Relaxed structures: I4/mmm OsAl2(001) on Fm-3m BaS(100)

10 cells of OsAl2(001) on 5 of BaS(100), with [130] along [01-3]; the film is strained by +1.4% and +1.4% in the plane and −0.8% along its normal. The learned potential PET-MAD placed the film on the substrate, for up to three pairs of terminations. DFT then relaxed up to 6 Å on each side of the interface, with the rest of the substrate held and the rest of the film rigid, and the same atoms of each slab alone.

The interface (120 Al, 30 Ba, 60 Os and 30 S atoms), relaxed in r2SCAN+rVV10:
240
Lattice="4.517 9.034 0 -9.034 4.517 0 0 0 56" pbc="T T F"
Ba -2.255 2.259 7.136
S -9.032 4.519 7.142
S -4.515 4.519 7.142
S 0.002 4.519 7.142
Ba -6.772 6.776 7.136
Ba -2.255 6.776 7.136
Ba 2.262 6.776 7.136
S -4.515 9.036 7.142
S 0.002 9.036 7.142
Ba -2.255 11.293 7.136
S -2.257 2.264 10.268
Ba -9.03 4.521 10.276
Ba -4.513 4.521 10.276
Ba 0.004 4.521 10.276
S -6.774 6.781 10.268
S -2.257 6.781 10.268
S 2.26 6.781 10.268
Ba -4.513 9.038 10.276
Ba 0.004 9.038 10.276
S -2.257 11.298 10.268
S 0 0 13.485
Ba -2.259 2.259 13.485
S -4.517 4.517 13.485
S 0 4.517 13.485
Ba -6.775 6.776 13.485
Ba -2.259 6.776 13.485
Ba 2.259 6.776 13.485
S -4.517 9.034 13.485
S 0 9.034 13.485
Ba -2.258 11.293 13.485
Ba 0 0 16.678
S -2.259 2.259 16.678
Ba -4.517 4.517 16.678
Ba 0 4.517 16.678
S -6.775 6.776 16.678
S -2.259 6.776 16.678
S 2.259 6.776 16.678
Ba -4.517 9.034 16.678
Ba 0 9.034 16.678
S -2.258 11.293 16.678
S -0.002 0.003 19.79
Ba -2.227 2.279 19.874
S -4.529 4.468 19.865
S 0.05 4.51 19.865
Ba -6.759 6.745 19.874
Ba -2.261 6.778 19.862
Ba 2.239 6.812 19.874
S -4.571 9.047 19.865
S 0.008 9.089 19.865
Ba -2.294 11.278 19.874
Ba -0.003 0.006 22.9
S -2.262 6.78 22.881
Ba -4.442 4.38 23.012
Ba 0.137 4.602 23.01
Ba -4.661 8.96 23.011
Ba -0.083 9.181 23.011
S -2.023 2.253 23.185
S -6.79 6.544 23.185
S 2.267 7.02 23.185
S -2.5 11.311 23.185
Al -1.512 1.917 25.585
Al -7.128 6.037 25.585
Al 2.607 7.535 25.585
Al -3.009 11.653 25.585
Al -4.52 2.268 25.813
Al 2.256 4.528 25.814
Al -1.031 5.07 25.956
Al -3.978 5.558 25.955
Al -0.544 8.017 25.957
Al -3.49 8.504 25.957
Os -0.003 0.011 26.808
Os 0.439 3.195 27.095
Os -5.852 4.087 27.095
Os 1.331 9.485 27.096
Os -4.96 10.378 27.095
Os -2.719 3.647 27.211
Os 0.879 6.328 27.213
Os -5.401 7.245 27.212
Os -1.802 9.927 27.213
Os -2.261 6.787 27.387
Al -1.317 1.762 28.317
Al -7.286 5.842 28.317
Al 2.764 7.73 28.318
Al -3.205 11.812 28.318
Al -4.519 2.27 28.448
Al 2.256 4.528 28.448
Al -0.876 4.943 28.536
Al -4.104 5.401 28.536
Al -0.418 8.172 28.537
Al -3.646 8.63 28.537
Al -0.003 0.011 29.901
Al 0.459 3.123 29.875
Al -2.698 3.579 29.889
Al -5.925 4.067 29.875
Al 0.947 6.35 29.889
Al -2.261 6.787 29.931
Al -5.469 7.223 29.889
Al 1.403 9.507 29.875
Al -1.825 9.995 29.889
Al -4.981 10.451 29.875
Os -1.358 1.818 31.229
Os -4.52 2.27 31.229
Os 2.256 4.528 31.229
Os -0.906 4.98 31.229
Os -4.068 5.432 31.229
Os -7.23 5.883 31.229
Os 2.707 7.69 31.229
Os -0.455 8.142 31.229
Os -3.617 8.594 31.229
Os -3.165 11.755 31.229
Al -0.003 0.011 32.56
Al 0.449 3.173 32.56
Al -2.713 3.625 32.56
Al -5.875 4.076 32.56
Al 0.9 6.335 32.56
Al -2.261 6.787 32.56
Al -5.423 7.238 32.56
Al 1.352 9.497 32.56
Al -1.81 9.948 32.56
Al -4.972 10.4 32.56
Al -1.358 1.818 34.005
Al -4.52 2.269 34.005
Al 2.255 4.528 34.005
Al -0.906 4.98 34.005
Al -4.068 5.431 34.005
Al -7.23 5.883 34.005
Al 2.707 7.69 34.005
Al -0.455 8.141 34.005
Al -3.617 8.593 34.005
Al -3.165 11.755 34.005
Os -0.003 0.011 35.337
Os 0.449 3.173 35.337
Os -2.713 3.625 35.337
Os -5.875 4.077 35.337
Os 0.9 6.335 35.337
Os -2.261 6.787 35.337
Os -5.423 7.238 35.337
Os 1.352 9.497 35.337
Os -1.81 9.949 35.337
Os -4.972 10.4 35.337
Al -1.358 1.818 36.668
Al -4.52 2.269 36.668
Al 2.255 4.528 36.668
Al -0.906 4.98 36.668
Al -4.068 5.431 36.668
Al -7.23 5.883 36.668
Al 2.707 7.69 36.668
Al -0.455 8.142 36.668
Al -3.617 8.593 36.668
Al -3.165 11.755 36.668
Al -0.003 0.011 38.112
Al 0.449 3.173 38.112
Al -2.713 3.624 38.112
Al -5.875 4.076 38.112
Al 0.9 6.335 38.112
Al -2.262 6.786 38.112
Al -5.423 7.238 38.112
Al 1.352 9.496 38.112
Al -1.81 9.948 38.112
Al -4.972 10.4 38.112
Os -1.358 1.818 39.444
Os -4.52 2.27 39.444
Os 2.256 4.528 39.444
Os -0.906 4.98 39.444
Os -4.068 5.432 39.444
Os -7.23 5.883 39.444
Os 2.707 7.69 39.444
Os -0.455 8.142 39.444
Os -3.617 8.594 39.444
Os -3.165 11.755 39.444
Al -0.003 0.011 40.776
Al 0.449 3.173 40.776
Al -2.713 3.625 40.776
Al -5.875 4.076 40.776
Al 0.9 6.335 40.776
Al -2.261 6.787 40.776
Al -5.423 7.238 40.776
Al 1.352 9.497 40.776
Al -1.81 9.948 40.776
Al -4.972 10.4 40.776
Al -1.358 1.818 42.22
Al -4.52 2.269 42.22
Al 2.255 4.528 42.22
Al -0.906 4.98 42.22
Al -4.068 5.431 42.22
Al -7.23 5.883 42.22
Al 2.707 7.69 42.22
Al -0.455 8.141 42.22
Al -3.617 8.593 42.22
Al -3.165 11.755 42.22
Os -0.003 0.011 43.552
Os 0.449 3.173 43.552
Os -2.713 3.625 43.552
Os -5.875 4.077 43.552
Os 0.9 6.335 43.552
Os -2.261 6.787 43.552
Os -5.423 7.238 43.552
Os 1.352 9.497 43.552
Os -1.81 9.949 43.552
Os -4.972 10.4 43.552
Al -1.358 1.818 44.852
Al -4.52 2.269 44.852
Al 2.256 4.528 44.852
Al -0.906 4.98 44.852
Al -4.068 5.431 44.852
Al -7.23 5.883 44.852
Al 2.708 7.69 44.852
Al -0.454 8.142 44.852
Al -3.616 8.593 44.852
Al -3.165 11.755 44.852
Al -0.002 0.011 46.298
Al 0.45 3.173 46.298
Al -2.712 3.624 46.298
Al -5.874 4.076 46.298
Al 0.902 6.335 46.298
Al -2.26 6.786 46.298
Al -5.422 7.238 46.298
Al 1.353 9.496 46.298
Al -1.809 9.948 46.298
Al -4.971 10.4 46.298
Os -1.357 1.816 47.618
Os -4.518 2.268 47.618
Os 2.257 4.527 47.618
Os -0.905 4.978 47.618
Os -4.067 5.43 47.618
Os -7.229 5.882 47.618
Os 2.709 7.689 47.618
Os -0.453 8.14 47.618
Os -3.615 8.592 47.618
Os -3.163 11.754 47.618
Al -0.002 0.011 48.902
Al 0.45 3.173 48.902
Al -2.712 3.625 48.902
Al -5.874 4.076 48.902
Al 0.902 6.335 48.902
Al -2.26 6.786 48.902
Al -5.422 7.238 48.902
Al 1.354 9.497 48.902
Al -1.808 9.948 48.902
Al -4.97 10.4 48.902

The strained slab of I4/mmm OsAl2(001) alone (120 Al and 60 Os atoms), relaxed in r2SCAN+rVV10:
180
Lattice="4.517 9.034 0 -9.034 4.517 0 0 0 38.4" pbc="T T F"
Al -1.36 1.822 7.64
Al -4.522 2.274 7.64
Al 2.254 4.532 7.64
Al -0.908 4.984 7.64
Al -4.07 5.436 7.64
Al -7.232 5.887 7.64
Al 2.705 7.694 7.64
Al -0.457 8.146 7.64
Al -3.618 8.597 7.64
Al -3.167 11.759 7.64
Os -0.005 0.015 8.971
Os 0.447 3.177 8.971
Os -2.715 3.629 8.971
Os -5.877 4.08 8.971
Os 0.898 6.339 8.971
Os -2.263 6.791 8.971
Os -5.425 7.242 8.971
Os 1.35 9.501 8.971
Os -1.812 9.953 8.971
Os -4.973 10.404 8.971
Al -1.36 1.822 10.277
Al -4.522 2.274 10.277
Al 2.254 4.532 10.277
Al -0.908 4.984 10.277
Al -4.07 5.435 10.277
Al -7.232 5.887 10.277
Al 2.706 7.694 10.277
Al -0.456 8.146 10.277
Al -3.618 8.597 10.277
Al -3.166 11.759 10.277
Al -0.004 0.015 11.712
Al 0.448 3.177 11.712
Al -2.714 3.628 11.712
Al -5.876 4.08 11.712
Al 0.9 6.339 11.712
Al -2.262 6.79 11.712
Al -5.424 7.242 11.712
Al 1.351 9.501 11.712
Al -1.811 9.952 11.712
Al -4.973 10.404 11.712
Os -1.359 1.821 13.039
Os -4.521 2.273 13.039
Os 2.255 4.532 13.039
Os -0.907 4.983 13.039
Os -4.069 5.435 13.039
Os -7.231 5.887 13.039
Os 2.707 7.694 13.039
Os -0.455 8.145 13.039
Os -3.617 8.597 13.039
Os -3.166 11.759 13.039
Al -0.004 0.014 14.37
Al 0.448 3.176 14.37
Al -2.714 3.628 14.37
Al -5.876 4.08 14.37
Al 0.9 6.338 14.37
Al -2.262 6.79 14.37
Al -5.424 7.242 14.37
Al 1.351 9.5 14.37
Al -1.81 9.952 14.37
Al -4.972 10.404 14.37
Al -1.359 1.821 15.814
Al -4.521 2.273 15.814
Al 2.255 4.531 15.814
Al -0.907 4.983 15.814
Al -4.069 5.435 15.814
Al -7.231 5.886 15.814
Al 2.706 7.693 15.814
Al -0.455 8.145 15.814
Al -3.617 8.597 15.814
Al -3.166 11.758 15.814
Os -0.004 0.015 17.146
Os 0.448 3.177 17.146
Os -2.714 3.628 17.146
Os -5.876 4.08 17.146
Os 0.9 6.338 17.146
Os -2.262 6.79 17.146
Os -5.424 7.242 17.146
Os 1.352 9.5 17.146
Os -1.81 9.952 17.146
Os -4.972 10.404 17.146
Al -1.359 1.821 18.478
Al -4.521 2.273 18.478
Al 2.255 4.531 18.478
Al -0.907 4.983 18.478
Al -4.069 5.435 18.478
Al -7.231 5.887 18.478
Al 2.707 7.693 18.478
Al -0.455 8.145 18.478
Al -3.617 8.597 18.478
Al -3.166 11.759 18.478
Al -0.004 0.014 19.922
Al 0.448 3.176 19.922
Al -2.714 3.628 19.922
Al -5.876 4.08 19.922
Al 0.9 6.338 19.922
Al -2.262 6.79 19.922
Al -5.424 7.241 19.922
Al 1.351 9.5 19.922
Al -1.81 9.952 19.922
Al -4.972 10.403 19.922
Os -1.359 1.821 21.254
Os -4.521 2.273 21.254
Os 2.255 4.532 21.254
Os -0.907 4.983 21.254
Os -4.069 5.435 21.254
Os -7.231 5.887 21.254
Os 2.707 7.694 21.254
Os -0.455 8.145 21.254
Os -3.617 8.597 21.254
Os -3.166 11.759 21.254
Al -0.004 0.014 22.585
Al 0.448 3.176 22.585
Al -2.714 3.628 22.585
Al -5.876 4.08 22.585
Al 0.9 6.338 22.585
Al -2.262 6.79 22.585
Al -5.424 7.242 22.585
Al 1.351 9.5 22.585
Al -1.81 9.952 22.585
Al -4.972 10.404 22.585
Al -1.359 1.821 24.03
Al -4.521 2.273 24.03
Al 2.255 4.531 24.03
Al -0.907 4.983 24.03
Al -4.069 5.435 24.03
Al -7.231 5.886 24.03
Al 2.706 7.693 24.03
Al -0.455 8.145 24.03
Al -3.617 8.597 24.03
Al -3.166 11.758 24.03
Os -0.004 0.015 25.362
Os 0.448 3.177 25.362
Os -2.714 3.628 25.362
Os -5.876 4.08 25.362
Os 0.9 6.338 25.362
Os -2.262 6.79 25.362
Os -5.424 7.242 25.362
Os 1.352 9.5 25.362
Os -1.81 9.952 25.362
Os -4.972 10.404 25.362
Al -1.358 1.821 26.661
Al -4.52 2.273 26.661
Al 2.255 4.531 26.661
Al -0.907 4.983 26.661
Al -4.069 5.435 26.661
Al -7.23 5.886 26.661
Al 2.707 7.693 26.661
Al -0.455 8.145 26.661
Al -3.617 8.597 26.661
Al -3.165 11.759 26.661
Al -0.002 0.014 28.108
Al 0.449 3.176 28.108
Al -2.713 3.628 28.108
Al -5.875 4.08 28.108
Al 0.901 6.338 28.108
Al -2.261 6.79 28.108
Al -5.423 7.241 28.108
Al 1.353 9.5 28.108
Al -1.809 9.952 28.108
Al -4.971 10.403 28.108
Os -1.357 1.82 29.427
Os -4.519 2.272 29.427
Os 2.256 4.53 29.427
Os -0.905 4.982 29.427
Os -4.067 5.433 29.427
Os -7.229 5.885 29.427
Os 2.708 7.692 29.427
Os -0.454 8.144 29.427
Os -3.616 8.595 29.427
Os -3.164 11.757 29.427
Al -0.002 0.014 30.712
Al 0.45 3.176 30.712
Al -2.712 3.628 30.712
Al -5.874 4.08 30.712
Al 0.901 6.338 30.712
Al -2.261 6.79 30.712
Al -5.422 7.242 30.712
Al 1.353 9.5 30.712
Al -1.809 9.952 30.712
Al -4.971 10.403 30.712
